Relaxed structures: F-43m ZnTe(110) on R-3m KTbS2(10-14)

4 cells of ZnTe(110) on 3 of KTbS2(10-14), with [1-10] along [20-2-1]; the film is strained by +0.4% and −0.5% in the plane and +0.2% along its normal. The learned potential PET-MAD placed the film on the substrate, for up to three pairs of terminations. DFT then relaxed up to 6 Å on each side of the interface, with the rest of the substrate held and the rest of the film rigid, and the same atoms of each slab alone.

The interface (21 K, 42 S, 21 Tb, 36 Te and 36 Zn atoms), relaxed in r2SCAN+rVV10:
156
Lattice="0 8.6423 0 -12.1148 0 0 0 0 51.84" pbc="T T F"
K -12.109 5.933 6.802
K -8.071 5.933 6.802
K -4.033 5.933 6.802
S -10.093 8.427 6.796
S -6.055 8.427 6.796
S -2.017 8.427 6.796
S -10.094 3.438 7.146
S -6.056 3.438 7.146
S -2.018 3.438 7.146
Tb -8.077 1.52 7.177
Tb -4.038 1.52 7.177
Tb 0 1.52 7.177
S -8.076 1.644 9.82
S -4.038 1.644 9.82
S 0 1.644 9.82
Tb -10.096 3.558 9.893
Tb -6.058 3.558 9.893
Tb -2.02 3.558 9.893
K -10.094 7.818 9.894
K -6.056 7.818 9.894
K -2.018 7.818 9.894
S -8.077 5.407 10.073
S -4.039 5.407 10.073
S -0.001 5.407 10.073
S -10.096 3.533 12.668
S -6.057 3.533 12.668
S -2.019 3.533 12.668
K -8.076 1.095 12.846
K -4.038 1.095 12.846
K 0 1.095 12.846
Tb -8.076 5.416 12.846
Tb -4.038 5.416 12.846
Tb 0 5.416 12.846
S -10.096 7.299 13.024
S -6.057 7.299 13.024
S -2.019 7.299 13.024
S -8.076 5.42 15.612
S -4.038 5.42 15.612
S 0 5.42 15.612
K -10.096 2.982 15.79
K -6.057 2.982 15.79
K -2.019 2.982 15.79
Tb -10.096 7.303 15.79
Tb -6.057 7.303 15.79
Tb -2.019 7.303 15.79
S -8.076 0.543 15.968
S -4.038 0.543 15.968
S 0 0.543 15.968
S -10.096 7.307 18.557
S -6.057 7.307 18.557
S -2.019 7.307 18.557
Tb -8.076 0.547 18.735
Tb -4.038 0.547 18.735
Tb 0 0.547 18.735
K -8.076 4.868 18.735
K -4.038 4.868 18.735
K 0 4.868 18.735
S -10.096 2.43 18.913
S -6.057 2.43 18.913
S -2.019 2.43 18.913
S -8.051 0.542 21.484
S -4.051 0.536 21.509
S -0.002 0.542 21.503
Tb -10.089 2.386 21.649
K -10.11 6.764 21.625
Tb -6.052 2.44 21.696
Tb -2.017 2.388 21.694
K -6.069 6.753 21.718
S -8.06 4.313 21.83
S -0.014 4.305 21.768
K -1.978 6.792 21.762
S -4.028 4.353 21.954
S -10.123 2.396 24.36
S -1.966 2.426 24.434
Tb -12.033 4.316 24.399
S -6.071 2.446 24.456
K -8.072 8.617 24.513
Tb -8.176 4.301 24.552
S -10.109 6.136 24.597
K -4.096 8.637 24.614
Tb -4.026 4.226 24.674
S -1.893 6.135 24.971
K -11.973 0.001 25.213
S -6.118 6.073 25.328
Zn -7.213 6.212 27.435
Zn -1.854 6.185 27.367
Te -8.836 4.069 27.648
Te -8.932 8.293 27.62
Te -3.182 3.968 27.74
Te -3.106 8.437 27.719
Zn -7.744 1.828 28.222
Zn -1.796 1.893 28.269
Te -12.111 6.197 29.528
Zn -10.468 4.168 29.725
Zn -10.452 8.235 29.739
Te -11.861 1.887 29.792
Te -5.955 6.238 29.802
Te -5.88 1.862 29.982
Zn -4.502 4.099 29.976
Zn -4.401 8.321 29.962
Zn -1.338 1.886 31.937
Te -9.002 4.066 31.938
Zn -1.305 6.192 31.864
Zn -7.526 1.879 32.015
Te -2.847 4.048 31.996
Zn -7.467 6.208 31.954
Te -9.009 8.342 31.955
Te -2.82 8.351 32.023
Te -11.988 1.881 34.114
Te -5.931 1.881 34.114
Zn -10.474 4.042 34.114
Zn -4.417 4.042 34.114
Te -11.988 6.202 34.114
Te -5.931 6.202 34.114
Zn -10.474 8.363 34.114
Zn -4.417 8.363 34.114
Zn -7.445 1.881 36.27
Zn -1.388 1.881 36.27
Te -8.96 4.042 36.27
Te -2.902 4.042 36.27
Zn -7.445 6.202 36.27
Zn -1.388 6.202 36.27
Te -8.96 8.363 36.27
Te -2.902 8.363 36.27
Te -11.988 1.881 38.426
Te -5.931 1.881 38.426
Zn -10.474 4.042 38.426
Zn -4.417 4.042 38.426
Te -11.988 6.202 38.426
Te -5.931 6.202 38.426
Zn -10.474 8.363 38.426
Zn -4.417 8.363 38.426
Zn -7.457 1.886 40.553
Zn -1.4 1.886 40.553
Te -8.975 4.048 40.596
Te -2.918 4.048 40.596
Zn -7.457 6.207 40.553
Zn -1.4 6.207 40.553
Te -8.975 8.369 40.596
Te -2.918 8.369 40.596
Te -11.98 1.893 42.702
Te -5.923 1.893 42.702
Te -11.98 6.214 42.702
Te -5.923 6.214 42.702
Zn -10.458 4.053 42.808
Zn -4.401 4.053 42.808
Zn -10.458 8.374 42.808
Zn -4.401 8.374 42.808
Zn -7.912 1.893 44.347
Zn -1.855 1.893 44.347
Zn -7.912 6.214 44.347
Zn -1.855 6.214 44.347
Te -9.124 4.054 45.072
Te -3.067 4.054 45.072
Te -9.124 8.376 45.072
Te -3.067 8.376 45.072

The strained slab of F-43m ZnTe(110) alone (36 Te and 36 Zn atoms), relaxed in r2SCAN+rVV10:
72
Lattice="0 8.6423 0 -12.1148 0 0 0 0 30.72" pbc="T T F"
Te -9.124 4.047 6.56
Te -3.067 4.046 6.558
Te -9.124 8.368 6.559
Te -3.066 8.368 6.559
Zn -7.916 1.886 7.283
Zn -1.859 1.886 7.283
Zn -7.916 6.207 7.284
Zn -1.859 6.207 7.283
Zn -10.459 4.046 8.823
Zn -4.402 4.046 8.822
Zn -10.459 8.367 8.823
Zn -4.401 8.366 8.823
Te -11.982 1.886 8.929
Te -5.923 1.885 8.929
Te -11.981 6.207 8.928
Te -5.924 6.207 8.93
Te -8.975 4.041 11.033
Te -2.918 4.041 11.033
Te -8.975 8.362 11.033
Te -2.918 8.361 11.033
Zn -7.458 1.879 11.078
Zn -1.401 1.879 11.078
Zn -7.459 6.2 11.078
Zn -1.4 6.2 11.077
Te -11.985 1.874 13.204
Te -5.928 1.874 13.204
Zn -10.471 4.035 13.204
Zn -4.414 4.035 13.204
Te -11.985 6.195 13.204
Te -5.928 6.195 13.204
Zn -10.471 8.356 13.204
Zn -4.414 8.356 13.204
Zn -7.442 1.874 15.36
Zn -1.385 1.874 15.36
Te -8.957 4.035 15.36
Te -2.899 4.035 15.36
Zn -7.442 6.195 15.36
Zn -1.385 6.195 15.36
Te -8.957 8.356 15.36
Te -2.899 8.356 15.36
Te -11.985 1.874 17.516
Te -5.928 1.874 17.516
Zn -10.471 4.035 17.516
Zn -4.414 4.035 17.516
Te -11.985 6.195 17.516
Te -5.928 6.195 17.516
Zn -10.471 8.356 17.516
Zn -4.414 8.356 17.516
Zn -7.455 1.879 19.642
Zn -1.397 1.879 19.642
Zn -7.455 6.2 19.642
Zn -1.397 6.2 19.642
Te -8.972 4.041 19.686
Te -2.915 4.041 19.686
Te -8.972 8.362 19.686
Te -2.915 8.362 19.686
Te -11.977 1.886 21.792
Te -5.92 1.886 21.792
Te -11.977 6.207 21.792
Te -5.92 6.207 21.792
Zn -10.455 4.046 21.898
Zn -4.398 4.046 21.898
Zn -10.455 8.367 21.898
Zn -4.398 8.367 21.898
Zn -7.91 1.886 23.437
Zn -1.852 1.886 23.437
Zn -7.91 6.207 23.437
Zn -1.852 6.207 23.437
Te -9.121 4.047 24.162
Te -3.064 4.047 24.162
Te -9.121 8.369 24.162
Te -3.064 8.369 24.162
